Relaxed structures from a DFT study of the etch step (*O)Si(CH3)3 + HF(g) + HF(g) → (*O)SiF(CH3)2 + CH4(g) + HF(g) (HF replacing CH3, with a second HF as the proton's relay) on α-cristobalite SiO2(101) with 2.4 OSiMe3 and 2.4 OH per nm²

They can include metastable forms and reference structures, such as a clean host or a free molecule. Learned potentials proposed many of the starting structures, and made any amorphous part.

A slab (C12F2H50O64Si36), relaxed in r2SCAN+rVV10 with the first 40 atoms held:
164
Lattice="12.8567 0 0 -2.0524 12.6918 0 0 0 27.5" pbc="T T F"
H 7.08 2.814 6
H 3.353 5.987 6
H -0.375 9.16 6
H 8.755 12.333 6
H 1.73 0.184 6.474
H 10.859 3.357 6.474
H 7.132 6.53 6.474
H 3.405 9.703 6.474
O 5.86 1.102 7.332
O 2.133 4.275 7.332
O 11.262 7.448 7.332
O 7.535 10.621 7.332
Si 6.589 2.542 7.355
Si 2.862 5.715 7.355
Si -0.866 8.888 7.355
Si 8.264 12.061 7.355
Si 2.254 0.295 7.843
O 9.267 0.518 7.773
Si 11.383 3.467 7.843
O 5.539 3.691 7.773
Si 7.656 6.64 7.843
O 1.812 6.864 7.773
Si 3.929 9.813 7.843
O 10.941 10.037 7.773
O 0 2.816 7.898
O 9.129 5.989 7.898
O 5.402 9.162 7.898
O 1.675 12.335 7.898
Si 5.232 0.017 8.345
O 2.383 1.84 8.29
Si 1.505 3.19 8.345
O 11.512 5.013 8.29
Si 10.634 6.363 8.345
O 7.785 8.186 8.29
Si 6.907 9.536 8.345
O 4.058 11.358 8.29
O 7.806 2.577 8.414
O 4.078 5.75 8.414
O 0.351 8.923 8.414
O 9.481 12.096 8.414
Si 9.104 1.723 8.834
Si 5.376 4.891 8.846
Si 1.65 8.068 8.842
O 10.411 2.672 8.866
O 6.681 5.844 8.866
O 2.955 9.021 8.864
Si 10.777 11.236 8.851
O -0.772 12.188 8.866
O 5.277 0.639 9.835
O 1.522 3.806 9.847
O 10.684 7.004 9.825
O 6.925 10.137 9.855
O 8.89 1.123 10.312
O 5.176 4.272 10.321
O 1.455 7.482 10.328
O 10.565 10.65 10.341
O 9.567 5.096 11.204
O 2.121 11.416 11.241
Si 4.824 0.203 11.318
O 0.481 1.897 11.293
Si 10.234 6.567 11.311
O 5.854 8.246 11.316
Si 1.115 3.382 11.355
Si 6.504 9.72 11.362
O 11.095 0.578 11.675
O 7.37 3.727 11.722
O 3.635 6.947 11.745
O -0.126 10.104 11.749
Si 9.61 1.192 11.751
Si 5.865 4.309 11.783
Si 2.136 7.527 11.791
Si -1.634 10.681 11.819
O 3.711 1.225 11.877
O 9.134 7.604 11.87
O 0.008 4.385 11.974
O 5.414 10.768 11.951
Si 8.86 4.08 12.247
O 6.092 0.259 12.315
Si 12.557 0.894 12.297
O 9.711 2.705 12.31
O 2.403 3.441 12.326
O 5.948 5.824 12.337
O 11.509 6.593 12.295
Si 5.12 7.214 12.332
Si 1.365 10.423 12.274
O 2.174 9.038 12.38
O 7.77 9.78 12.359
O -1.541 12.193 12.396
O 8.715 0.305 12.753
Si 3.627 2.521 12.848
O 4.992 3.384 12.773
O 1.257 6.599 12.76
O 10.343 9.77 12.812
Si 5.319 12.116 12.83
Si -0.103 5.735 12.867
Si 9.002 8.867 12.877
O 12.473 1.493 13.8
O 8.887 4.681 13.751
O 1.34 11.124 13.758
H 0.923 11.994 13.812
H 12.141 2.387 13.927
H 8.424 5.506 13.928
O 5.136 7.727 13.855
H 4.577 8.465 14.163
O 3.384 1.994 14.344
O -0.312 5.388 14.421
O 8.757 8.322 14.358
H 0.027 8.442 14.387
O 5.131 11.773 14.414
H 7.65 2.237 14.543
H 4.25 10.548 14.727
H 11.193 8.211 14.829
F 3.72 9.747 14.847
H 5.986 1.798 14.935
H 9.941 0.467 15.117
H 3.817 4.971 15.13
C -0.642 8.131 15.195
C 7.011 1.792 15.309
H 6.546 9.945 15.276
H 0.92 3.589 15.434
H 6.826 6.132 15.399
H 1.477 10.678 15.418
H 2.262 6.803 15.539
H 5.223 4.038 15.635
Si 7.579 0.077 15.745
Si -0.172 6.416 15.742
Si 3.193 2.671 15.863
C 4.179 4.253 15.87
Si 8.139 8.158 15.89
C 9.42 0.101 16.005
H -0.507 8.849 16.007
H 0.862 1.951 16.093
H 8.401 5.655 16.083
C 7.599 6.393 16.129
C 6.669 9.27 16.123
H 7.058 2.447 16.183
C 1.376 2.912 16.158
H 5.745 8.702 16.227
C 1.583 6.511 16.343
H 7.783 11.82 16.263
F 1.373 10.7 16.355
H 10.546 5.625 16.71
H 9.653 0.79 16.823
H 4.15 4.747 16.844
H 1.943 5.579 16.775
H 9.783 9.68 16.929
H 3.55 11.871 16.939
H 3.462 0.465 16.961
C 11.586 5.662 17.039
H 6.799 9.875 17.021
H 4.926 1.437 17.14
C 3.838 1.478 17.127
H 7.132 6.303 17.115
H 1.645 7.288 17.111
H 10.311 8.01 17.122
C 9.439 8.66 17.121
H 1.204 3.319 17.158
H 11.905 4.635 17.232
C 4.606 12.021 17.17
H 5.02 11.049 17.439
H 11.627 6.21 17.983
H 4.668 12.667 18.049
H 3.509 1.791 18.122
H 9.006 8.641 18.125

A slab (C12F2H50O64Si36), relaxed in r2SCAN+rVV10 with the first 40 atoms held:
164
Lattice="12.8567 0 0 -2.0524 12.6918 0 0 0 27.5" pbc="T T F"
H 7.08 2.814 6
H 3.353 5.987 6
H -0.375 9.16 6
H 8.755 12.333 6
H 1.73 0.184 6.474
H 10.859 3.357 6.474
H 7.132 6.53 6.474
H 3.405 9.703 6.474
O 5.86 1.102 7.332
O 2.133 4.275 7.332
O 11.262 7.448 7.332
O 7.535 10.621 7.332
Si 6.589 2.542 7.355
Si 2.862 5.715 7.355
Si -0.866 8.888 7.355
Si 8.264 12.061 7.355
Si 2.254 0.295 7.843
O 9.267 0.518 7.773
Si 11.383 3.467 7.843
O 5.539 3.691 7.773
Si 7.656 6.64 7.843
O 1.812 6.864 7.773
Si 3.929 9.813 7.843
O 10.941 10.037 7.773
O 0 2.816 7.898
O 9.129 5.989 7.898
O 5.402 9.162 7.898
O 1.675 12.335 7.898
Si 5.232 0.017 8.345
O 2.383 1.84 8.29
Si 1.505 3.19 8.345
O 11.512 5.013 8.29
Si 10.634 6.363 8.345
O 7.785 8.186 8.29
Si 6.907 9.536 8.345
O 4.058 11.358 8.29
O 7.806 2.577 8.414
O 4.078 5.75 8.414
O 0.351 8.923 8.414
O 9.481 12.096 8.414
Si 9.104 1.723 8.834
Si 5.376 4.891 8.845
Si 1.651 8.068 8.841
O 10.411 2.672 8.866
O 6.681 5.844 8.866
O 2.955 9.021 8.865
Si 10.777 11.236 8.851
O -0.773 12.188 8.866
O 5.279 0.641 9.834
O 1.52 3.806 9.848
O 10.682 7.004 9.826
O 6.925 10.135 9.855
O 8.894 1.121 10.312
O 5.174 4.27 10.319
O 1.457 7.481 10.326
O 10.566 10.65 10.341
O 9.567 5.097 11.205
O 2.122 11.415 11.234
Si 4.825 0.203 11.316
O 0.477 1.899 11.294
Si 10.235 6.567 11.313
O 5.857 8.246 11.322
Si 1.116 3.383 11.356
Si 6.505 9.72 11.362
O 11.096 0.575 11.683
O 7.372 3.721 11.711
O 3.638 6.942 11.741
O -0.123 10.102 11.748
Si 9.611 1.19 11.753
Si 5.868 4.305 11.778
Si 2.14 7.526 11.788
Si -1.63 10.681 11.817
O 3.711 1.222 11.879
O 9.136 7.605 11.876
O 5.414 10.769 11.948
O 0.012 4.386 11.982
Si 8.858 4.076 12.243
O 6.092 0.258 12.315
Si 12.56 0.893 12.3
O 9.713 2.705 12.309
O 2.405 3.438 12.326
O 5.954 5.819 12.332
O 11.509 6.593 12.296
Si 5.123 7.208 12.333
Si 1.37 10.422 12.268
O 2.182 9.039 12.373
O 7.772 9.784 12.359
O -1.535 12.193 12.394
O 8.714 0.306 12.756
Si 3.63 2.52 12.848
O 4.996 3.382 12.77
O 1.259 6.603 12.759
O 10.346 9.773 12.812
Si 5.319 12.115 12.829
Si -0.1 5.739 12.87
Si 9.004 8.871 12.878
O 8.872 4.678 13.747
O 12.481 1.49 13.804
O 1.349 11.125 13.752
H 0.93 11.994 13.805
H 12.149 2.384 13.933
H 8.391 5.492 13.922
O 5.133 7.71 13.859
H 4.578 8.45 14.167
O 3.395 1.998 14.347
O -0.309 5.405 14.427
O 8.757 8.336 14.362
H 0.016 8.468 14.362
O 5.13 11.764 14.411
H 7.686 2.225 14.569
H 4.246 10.539 14.724
H 11.193 8.217 14.834
F 3.719 9.737 14.846
H 6.016 1.798 14.955
H 9.952 0.483 15.149
H 3.873 4.975 15.137
C -0.635 8.153 15.183
C 7.041 1.778 15.33
H 6.507 9.902 15.3
H 0.956 3.626 15.425
H 1.477 10.69 15.411
H 6.873 6.106 15.455
H 2.291 6.808 15.45
H 5.263 4.02 15.646
Si 7.591 0.053 15.749
Si -0.138 6.448 15.734
Si 3.213 2.681 15.865
C 4.22 4.249 15.876
Si 8.157 8.161 15.899
C 9.432 0.05 16.005
H -0.496 8.877 15.989
H 0.872 1.993 16.093
H 8.49 5.666 16.062
C 6.653 9.225 16.141
H 7.093 2.424 16.211
C 1.399 2.947 16.155
C 7.672 6.382 16.152
H 5.749 8.626 16.242
H 7.79 11.748 16.183
C 1.633 6.555 16.285
F 1.364 10.716 16.347
H 1.999 5.639 16.745
H 10.606 5.676 16.777
H 9.671 0.666 16.878
H 4.194 4.74 16.852
H 9.788 9.724 16.902
H 3.549 11.881 16.944
H 3.46 0.471 16.962
H 1.721 7.364 17.017
H 6.766 9.827 17.044
H 4.929 1.432 17.149
C 3.842 1.48 17.131
C 11.656 5.716 17.072
H 10.332 8.065 17.133
C 9.454 8.705 17.117
H 1.23 3.363 17.151
H 7.255 6.274 17.158
C 4.61 11.998 17.169
H 11.98 4.693 17.277
H 4.999 11.011 17.418
H 11.728 6.283 18.004
H 3.51 1.795 18.124
H 9.02 8.705 18.121
H 4.697 12.628 18.058

A slab (C12F2H50O64Si36), relaxed in r2SCAN+rVV10 with the first 40 atoms held:
164
Lattice="12.8567 0 0 -2.0524 12.6918 0 0 0 27.5" pbc="T T F"
H 7.08 2.814 6
H 3.353 5.987 6
H -0.375 9.16 6
H 8.755 12.333 6
H 1.73 0.184 6.474
H 10.859 3.357 6.474
H 7.132 6.53 6.474
H 3.405 9.703 6.474
O 5.86 1.102 7.332
O 2.133 4.275 7.332
O 11.262 7.448 7.332
O 7.535 10.621 7.332
Si 6.589 2.542 7.355
Si 2.862 5.715 7.355
Si -0.866 8.888 7.355
Si 8.264 12.061 7.355
Si 2.254 0.295 7.843
O 9.267 0.518 7.773
Si 11.383 3.467 7.843
O 5.539 3.691 7.773
Si 7.656 6.64 7.843
O 1.812 6.864 7.773
Si 3.929 9.813 7.843
O 10.941 10.037 7.773
O 0 2.816 7.898
O 9.129 5.989 7.898
O 5.402 9.162 7.898
O 1.675 12.335 7.898
Si 5.232 0.017 8.345
O 2.383 1.84 8.29
Si 1.505 3.19 8.345
O 11.512 5.013 8.29
Si 10.634 6.363 8.345
O 7.785 8.186 8.29
Si 6.907 9.536 8.345
O 4.058 11.358 8.29
O 7.806 2.577 8.414
O 4.078 5.75 8.414
O 0.351 8.923 8.414
O 9.481 12.096 8.414
Si 9.104 1.725 8.832
Si 5.377 4.892 8.847
Si 1.647 8.066 8.837
O 10.411 2.672 8.867
O 6.681 5.847 8.865
O 2.955 9.017 8.866
Si 10.779 11.235 8.855
O -0.774 12.191 8.865
O 5.271 0.627 9.84
O 1.533 3.815 9.841
O 10.695 7.006 9.823
O 6.923 10.139 9.859
O 8.884 1.135 10.314
O 5.187 4.294 10.332
O 1.423 7.453 10.307
O 10.584 10.645 10.345
O 9.527 5.132 11.203
Si 4.769 0.25 11.327
O 0.443 1.941 11.29
Si 1.092 3.42 11.344
Si 10.211 6.596 11.304
O 5.767 8.296 11.308
O 2.042 11.477 11.289
Si 6.469 9.744 11.36
O 11.073 0.596 11.697
O 3.593 6.888 11.716
Si 9.598 1.226 11.754
O 3.71 1.348 11.829
O 7.349 3.759 11.784
Si 5.85 4.362 11.806
Si 2.11 7.523 11.761
O 9.111 7.657 11.816
O -0.14 10.101 11.822
Si -1.637 10.704 11.836
O -0.02 4.453 11.907
O 5.392 10.817 11.938
O 6.04 0.293 12.336
Si 12.545 0.924 12.3
O 9.702 2.74 12.304
Si 8.852 4.115 12.265
O 5.948 5.888 12.338
O 11.455 6.624 12.326
Si 5.056 7.236 12.307
O 2.231 9.05 12.28
Si 1.363 10.422 12.319
O 2.349 3.499 12.351
O 7.709 9.775 12.393
O -1.561 12.224 12.378
O 8.675 0.361 12.758
O 4.946 3.489 12.809
O 1.204 6.665 12.773
O 10.299 9.816 12.821
Si 5.285 12.168 12.803
Si 3.596 2.595 12.854
Si -0.136 5.764 12.852
Si 8.981 8.885 12.863
O 12.461 1.535 13.798
O 8.923 4.714 13.769
O 5.004 7.774 13.831
O 1.347 11.021 13.82
H 12.185 2.45 13.91
H 8.474 5.544 13.957
H 4.432 8.513 14.078
O 3.377 2.064 14.343
O 8.777 8.285 14.334
H 7.587 2.301 14.427
O -0.331 5.343 14.389
H 2.024 10.677 14.416
O 5.127 11.825 14.413
H -0.014 8.431 14.569
H 4.323 10.813 14.763
H 11.137 8.126 14.895
H 6.005 1.825 15.046
H 6.316 9.654 15.007
F 3.681 10.022 14.973
H 7.968 12.057 15.099
H 6.659 6.19 15.17
H 9.993 1.11 15.284
C 7.071 1.856 15.279
C -0.717 8.038 15.31
H 0.907 3.527 15.529
H 3.866 4.891 15.476
H 2.191 6.647 15.608
Si 7.74 0.173 15.678
C 9.604 0.177 15.697
Si -0.242 6.297 15.766
Si 8.062 8.132 15.825
Si 3.153 2.548 15.913
H 5.217 3.891 15.996
H 8.108 5.633 16.046
C 7.351 6.418 15.985
C 6.734 9.412 15.982
H 0.808 1.845 16.053
H 7.216 2.53 16.128
C 1.336 2.789 16.208
C 4.159 4.097 16.168
H -0.654 8.691 16.185
C 1.5 6.363 16.406
H 7.149 10.322 16.415
H 3.58 9.414 16.524
H 3.404 0.209 16.643
H 10.452 5.426 16.599
H 5.925 9.063 16.628
H 9.988 0.074 16.714
H 1.841 5.419 16.826
H 6.766 6.372 16.908
C 3.759 1.175 17.01
C 11.475 5.463 16.978
H 9.781 9.436 17.02
H 4.846 1.146 17.057
H 11.807 4.433 17.129
H 3.888 11.946 17.129
H 1.153 3.12 17.234
H 4.055 4.493 17.181
H 1.583 7.127 17.184
H 10.101 7.711 17.217
C 9.313 8.459 17.161
C 4.95 12.17 17.232
F 3.515 9.073 17.394
H 5.447 11.26 17.566
H 7.097 0.22 18.031
H 3.389 1.301 18.03
H 11.468 5.957 17.952
H 8.796 8.475 18.125

A slab (C12F2H50O64Si36), relaxed in r2SCAN+rVV10 with the first 40 atoms held:
164
Lattice="12.8567 0 0 -2.0524 12.6918 0 0 0 27.5" pbc="T T F"
H 7.08 2.814 6
H 3.353 5.987 6
H -0.375 9.16 6
H 8.755 12.333 6
H 1.73 0.184 6.474
H 10.859 3.357 6.474
H 7.132 6.53 6.474
H 3.405 9.703 6.474
O 5.86 1.102 7.332
O 2.133 4.275 7.332
O 11.262 7.448 7.332
O 7.535 10.621 7.332
Si 6.589 2.542 7.355
Si 2.862 5.715 7.355
Si -0.866 8.888 7.355
Si 8.264 12.061 7.355
Si 2.254 0.295 7.843
O 9.267 0.518 7.773
Si 11.383 3.467 7.843
O 5.539 3.691 7.773
Si 7.656 6.64 7.843
O 1.812 6.864 7.773
Si 3.929 9.813 7.843
O 10.941 10.037 7.773
O 0 2.816 7.898
O 9.129 5.989 7.898
O 5.402 9.162 7.898
O 1.675 12.335 7.898
Si 5.232 0.017 8.345
O 2.383 1.84 8.29
Si 1.505 3.19 8.345
O 11.512 5.013 8.29
Si 10.634 6.363 8.345
O 7.785 8.186 8.29
Si 6.907 9.536 8.345
O 4.058 11.358 8.29
O 7.806 2.577 8.414
O 4.078 5.75 8.414
O 0.351 8.923 8.414
O 9.481 12.096 8.414
Si 9.102 1.722 8.829
Si 1.645 8.067 8.844
O 10.409 2.669 8.867
Si 5.381 4.89 8.857
O 6.68 5.85 8.864
O 2.958 9.011 8.868
Si 10.777 11.235 8.853
O -0.774 12.19 8.865
O 5.278 0.635 9.832
O 1.545 3.808 9.843
O 10.67 6.997 9.83
O 6.929 10.167 9.843
O 8.851 1.098 10.287
O 1.396 7.493 10.331
O 10.573 10.639 10.338
O 5.237 4.317 10.365
O 9.53 5.102 11.212
O 5.79 8.274 11.214
Si 4.802 0.224 11.316
O 0.419 1.92 11.252
Si 1.078 3.392 11.333
Si 10.184 6.581 11.311
Si 6.471 9.744 11.331
O 2.063 11.452 11.257
O 11.063 0.541 11.622
Si 9.578 1.155 11.72
O 3.547 6.945 11.721
O 3.712 1.296 11.825
Si 2.052 7.553 11.802
O 9.094 7.635 11.849
O -0.149 10.105 11.811
Si -1.653 10.689 11.83
O -0.027 4.437 11.884
Si 5.824 4.378 11.877
O 5.356 10.751 11.943
O 7.339 3.834 11.963
O 9.695 2.681 12.238
Si 5.03 7.286 12.234
O 6.067 0.267 12.315
Si 12.511 0.898 12.252
Si 8.895 4.085 12.303
O 11.44 6.604 12.325
Si 1.344 10.459 12.323
O 2.32 3.437 12.362
O 5.826 5.908 12.429
O 2.164 9.062 12.376
O 7.699 9.758 12.369
O -1.566 12.214 12.374
O 8.688 0.274 12.722
O 4.9 3.462 12.824
Si -0.159 5.733 12.845
O 1.177 6.641 12.799
O 10.29 9.798 12.812
Si 5.277 12.103 12.847
Si 3.573 2.536 12.855
Si 8.96 8.878 12.885
O 12.391 1.516 13.744
O 4.97 8.05 13.702
H 4.77 8.996 13.662
O 9.045 4.697 13.797
O 1.389 11.089 13.815
H 12.147 2.44 13.85
H 1.096 11.996 13.951
H 9.933 4.772 14.163
O 3.327 1.93 14.319
O -0.432 5.241 14.356
O 8.739 8.366 14.377
O 5.11 11.742 14.402
H 7.488 2.2 14.512
H -0.017 8.236 14.806
H 11.084 8.038 14.903
H 5.872 1.722 15.024
H 6.507 6.239 14.951
H 4.328 7.628 15.011
H 6.261 9.788 15.204
H 9.82 0.993 15.304
C 6.92 1.74 15.325
H 3.515 4.829 15.372
C -0.836 7.858 15.427
H 0.75 3.286 15.519
H 7.879 11.94 15.478
Si 7.571 0.034 15.704
H 7.921 5.558 15.722
H 4.99 3.976 15.828
Si -0.517 6.07 15.823
C 7.191 6.363 15.792
F 3.812 7.467 15.816
Si 7.961 8.052 15.816
C 9.432 0.139 15.862
H 0.767 1.572 15.94
Si 3.06 2.453 15.887
C 3.928 4.087 16.06
C 6.672 9.355 16.114
H 7.013 2.399 16.194
C 1.224 2.539 16.158
H 1.901 6.384 16.178
H 10.008 5.279 16.341
H -0.842 8.458 16.34
H 11.251 4.086 16.739
H 6.62 6.234 16.716
H 5.847 8.948 16.703
H 7.112 10.17 16.691
H 3.425 0.165 16.752
C 11.01 5.154 16.754
C 1.073 5.993 16.767
H 9.729 0.262 16.907
C 3.745 1.17 17.039
H 3.696 11.669 16.991
H 4.833 1.18 17.074
H 3.849 4.501 17.068
H 1.333 4.997 17.116
H 1.002 2.79 17.198
H 9.96 7.47 17.228
C 9.174 8.22 17.217
H 9.642 9.208 17.201
C 4.716 11.987 17.209
H 4.392 7.046 17.281
H 0.976 6.638 17.646
H 5.263 11.119 17.575
H 10.969 5.46 17.802
H 6.726 0.027 18.02
H 3.38 1.352 18.053
F 4.713 6.841 18.14
H 8.616 8.134 18.154

A slab (C11FH45O64Si36), relaxed in r2SCAN+rVV10 with the first 40 atoms held:
157
Lattice="12.8567 0 0 -2.0524 12.6918 0 0 0 27.5" pbc="T T F"
H 7.08 2.814 6
H 3.353 5.987 6
H -0.375 9.16 6
H 8.755 12.333 6
H 1.73 0.184 6.474
H 10.859 3.357 6.474
H 7.132 6.53 6.474
H 3.405 9.703 6.474
O 5.86 1.102 7.332
O 2.133 4.275 7.332
O 11.262 7.448 7.332
O 7.535 10.621 7.332
Si 6.589 2.542 7.355
Si 2.862 5.715 7.355
Si -0.866 8.888 7.355
Si 8.264 12.061 7.355
Si 2.254 0.295 7.843
O 9.267 0.518 7.773
Si 11.383 3.467 7.843
O 5.539 3.691 7.773
Si 7.656 6.64 7.843
O 1.812 6.864 7.773
Si 3.929 9.813 7.843
O 10.941 10.037 7.773
O 0 2.816 7.898
O 9.129 5.989 7.898
O 5.402 9.162 7.898
O 1.675 12.335 7.898
Si 5.232 0.017 8.345
O 2.383 1.84 8.29
Si 1.505 3.19 8.345
O 11.512 5.013 8.29
Si 10.634 6.363 8.345
O 7.785 8.186 8.29
Si 6.907 9.536 8.345
O 4.058 11.358 8.29
O 7.806 2.577 8.414
O 4.078 5.75 8.414
O 0.351 8.923 8.414
O 9.481 12.096 8.414
Si 9.103 1.72 8.838
Si 1.649 8.071 8.837
O 10.408 2.673 8.866
Si 5.376 4.892 8.853
O 6.683 5.844 8.865
O 2.957 9.017 8.866
Si 10.777 11.237 8.851
O -0.773 12.189 8.865
O 5.325 0.621 9.836
O 10.676 6.964 9.847
O 6.935 10.167 9.832
O 1.511 3.8 9.85
O 8.887 1.108 10.31
O 1.418 7.5 10.323
O 10.562 10.661 10.345
O 5.163 4.331 10.352
O 1.905 11.558 11.226
Si 4.723 0.29 11.292
O 0.237 2.024 11.294
Si 0.98 3.46 11.338
O 9.385 5.209 11.309
Si 10.122 6.644 11.328
O 5.694 8.369 11.268
Si 6.394 9.827 11.311
O 3.671 1.457 11.649
Si 9.495 1.241 11.796
O -0.074 4.576 11.848
O 3.522 6.98 11.822
Si 2.046 7.626 11.801
O 9.069 7.79 11.754
Si -1.692 10.762 11.843
O 5.317 10.94 11.773
O 10.962 0.574 11.872
O 7.232 3.781 11.894
Si 5.754 4.427 11.857
O -0.212 10.121 11.878
O 9.637 2.784 12.247
Si 12.46 0.965 12.346
Si 8.744 4.133 12.337
Si 5.015 7.343 12.324
O 2.167 9.158 12.313
Si 1.294 10.521 12.313
O -1.577 12.298 12.343
O 5.879 0.278 12.422
O 2.198 3.468 12.401
O 5.849 5.962 12.372
O 11.32 6.651 12.415
O 7.613 9.874 12.368
O 8.492 0.464 12.788
Si 3.504 2.594 12.785
O 4.785 3.581 12.834
O 1.084 6.799 12.786
Si 8.89 8.995 12.816
O 10.205 9.931 12.841
Si 5.167 12.159 12.831
Si -0.209 5.835 12.857
O 5.023 7.991 13.816
O 1.382 11.137 13.809
O 12.503 1.549 13.86
O 8.679 4.671 13.856
H 4.628 8.863 13.922
H 1.163 12.066 13.942
H 12.231 2.458 14.016
O 3.316 1.835 14.187
H 9.411 5.11 14.302
O 8.616 8.422 14.289
O 5.068 11.588 14.332
O -0.327 5.358 14.396
H 8.126 12.385 14.715
H 2.532 6.081 14.948
H 0.498 8.55 14.945
H -1.222 8.165 15.015
H 6.862 5.971 15.114
H 7.992 10.663 15.073
C 7.752 11.66 15.44
H 7.891 1.64 15.519
F 9.786 6.492 15.525
C -0.267 8.026 15.523
Si 0.179 6.226 15.745
Si 8.602 7.589 15.679
Si 5.928 11.872 15.734
Si 3.401 2.003 15.835
H 5.633 3.067 15.8
H 4.366 4.285 15.795
H 1.293 3.276 15.85
C 2.036 6.099 15.921
C 7.042 6.655 15.945
H 2.705 12.621 15.943
H 6.18 7.317 16.022
C 4.658 3.322 16.22
C 7.666 0.922 16.313
H 1.016 1.597 16.29
C 1.694 2.442 16.429
H 8.303 11.814 16.373
H 1.038 12.306 16.413
C 3.907 0.336 16.497
H 2.34 5.213 16.478
H 2.415 6.972 16.46
H -0.33 8.522 16.497
H 6.636 1.079 16.632
H 5.483 9.597 16.587
H 9.951 9.3 16.821
H 7.114 6.065 16.863
C 5.292 10.611 16.947
C 9.086 8.687 17.082
H 4.214 10.715 17.091
H 8.316 1.16 17.159
C -0.631 5.453 17.23
H 11.146 5.592 17.231
H 4.781 3.457 17.298
H -0.424 4.381 17.265
H 8.267 9.358 17.348
H 1.683 2.724 17.485
H 4.187 0.395 17.552
H 5.772 10.715 17.924
H 9.336 8.095 17.965
H -0.226 5.895 18.144

A slab (C11FH45O64Si36), relaxed in r2SCAN+rVV10 with the first 40 atoms held:
157
Lattice="12.8567 0 0 -2.0524 12.6918 0 0 0 27.5" pbc="T T F"
H 7.08 2.814 6
H 3.353 5.987 6
H -0.375 9.16 6
H 8.755 12.333 6
H 1.73 0.184 6.474
H 10.859 3.357 6.474
H 7.132 6.53 6.474
H 3.405 9.703 6.474
O 5.86 1.102 7.332
O 2.133 4.275 7.332
O 11.262 7.448 7.332
O 7.535 10.621 7.332
Si 6.589 2.542 7.355
Si 2.862 5.715 7.355
Si -0.866 8.888 7.355
Si 8.264 12.061 7.355
Si 2.254 0.295 7.843
O 9.267 0.518 7.773
Si 11.383 3.467 7.843
O 5.539 3.691 7.773
Si 7.656 6.64 7.843
O 1.812 6.864 7.773
Si 3.929 9.813 7.843
O 10.941 10.037 7.773
O 0 2.816 7.898
O 9.129 5.989 7.898
O 5.402 9.162 7.898
O 1.675 12.335 7.898
Si 5.232 0.017 8.345
O 2.383 1.84 8.29
Si 1.505 3.19 8.345
O 11.512 5.013 8.29
Si 10.634 6.363 8.345
O 7.785 8.186 8.29
Si 6.907 9.536 8.345
O 4.058 11.358 8.29
O 7.806 2.577 8.414
O 4.078 5.75 8.414
O 0.351 8.923 8.414
O 9.481 12.096 8.414
Si 9.103 1.72 8.838
Si 1.649 8.071 8.837
O 10.408 2.673 8.866
Si 5.376 4.892 8.853
O 6.683 5.843 8.865
O 2.957 9.017 8.866
Si 10.777 11.237 8.851
O -0.773 12.189 8.865
O 5.327 0.622 9.836
O 1.51 3.801 9.85
O 10.674 6.963 9.848
O 6.938 10.168 9.831
O 8.887 1.107 10.31
O 1.419 7.501 10.324
O 10.562 10.66 10.345
O 5.161 4.33 10.351
O 1.919 11.547 11.222
Si 4.731 0.282 11.292
O 0.248 2.018 11.294
Si 0.988 3.456 11.34
O 9.403 5.2 11.321
Si 10.132 6.64 11.333
O 5.714 8.357 11.264
Si 6.403 9.82 11.31
O 3.674 1.442 11.657
Si 9.501 1.232 11.794
O 3.532 6.983 11.81
Si 2.054 7.622 11.8
O 9.075 7.779 11.768
Si -1.686 10.758 11.841
O 5.318 10.922 11.778
O 10.97 0.57 11.859
O 7.239 3.777 11.878
Si 5.759 4.419 11.853
O -0.069 4.566 11.861
O -0.206 10.119 11.869
Si 12.465 0.96 12.343
O 9.638 2.773 12.254
Si 8.748 4.124 12.338
Si 5.025 7.338 12.32
O 2.169 9.152 12.319
Si 1.299 10.516 12.31
O -1.571 12.293 12.345
O 5.892 0.271 12.418
O 2.211 3.466 12.395
O 5.852 5.952 12.375
O 11.338 6.654 12.412
O 7.624 9.873 12.364
O 8.505 0.445 12.784
Si 3.511 2.586 12.786
O 4.799 3.565 12.832
O 1.101 6.787 12.787
Si 8.897 8.992 12.82
O 10.214 9.925 12.841
Si 5.175 12.147 12.831
Si -0.197 5.832 12.862
O 5.031 7.987 13.811
O 1.381 11.139 13.804
O 12.5 1.544 13.857
O 8.665 4.656 13.858
H 4.658 8.869 13.914
H 1.145 12.065 13.934
H 12.227 2.453 14.011
O 3.316 1.836 14.191
H 9.389 5.1 14.312
O 8.618 8.435 14.298
O 5.075 11.579 14.334
O -0.32 5.364 14.404
H 8.136 12.392 14.735
H 0.48 8.56 14.944
H 2.536 6.26 15.012
H -1.24 8.172 14.994
H 6.82 6.019 15.057
H 7.998 10.668 15.083
H 7.894 1.642 15.494
F 9.782 6.48 15.5
C -0.291 8.038 15.517
C 7.755 11.664 15.454
Si 8.6 7.577 15.674
Si 5.93 11.877 15.736
Si 3.389 2.015 15.838
H 5.62 3.084 15.82
H 1.272 3.277 15.83
H 4.351 4.298 15.779
Si 0.161 6.241 15.755
C 7.039 6.641 15.925
C 2.013 6.135 15.963
H 2.687 12.631 15.958
H 6.188 7.304 16.083
C 4.639 3.342 16.222
C 7.663 0.934 16.295
H 1.004 1.601 16.287
C 1.676 2.452 16.42
H 2.328 5.192 16.408
H 8.3 11.812 16.391
H 1.021 12.325 16.436
C 3.893 0.352 16.512
H -0.367 8.541 16.485
H 6.629 1.094 16.601
H 2.349 6.938 16.626
H 5.464 9.612 16.597
H 7.137 5.988 16.796
H 9.95 9.268 16.843
C 5.29 10.628 16.959
H 8.303 1.183 17.145
C 9.086 8.651 17.094
H 4.215 10.745 17.115
C -0.658 5.466 17.234
H 11.116 5.581 17.218
H 4.746 3.493 17.3
H -0.428 4.4 17.282
H 8.266 9.316 17.372
H 1.661 2.745 17.472
H 4.177 0.418 17.566
H 5.783 10.726 17.93
H 9.336 8.044 17.967
H -0.277 5.925 18.15
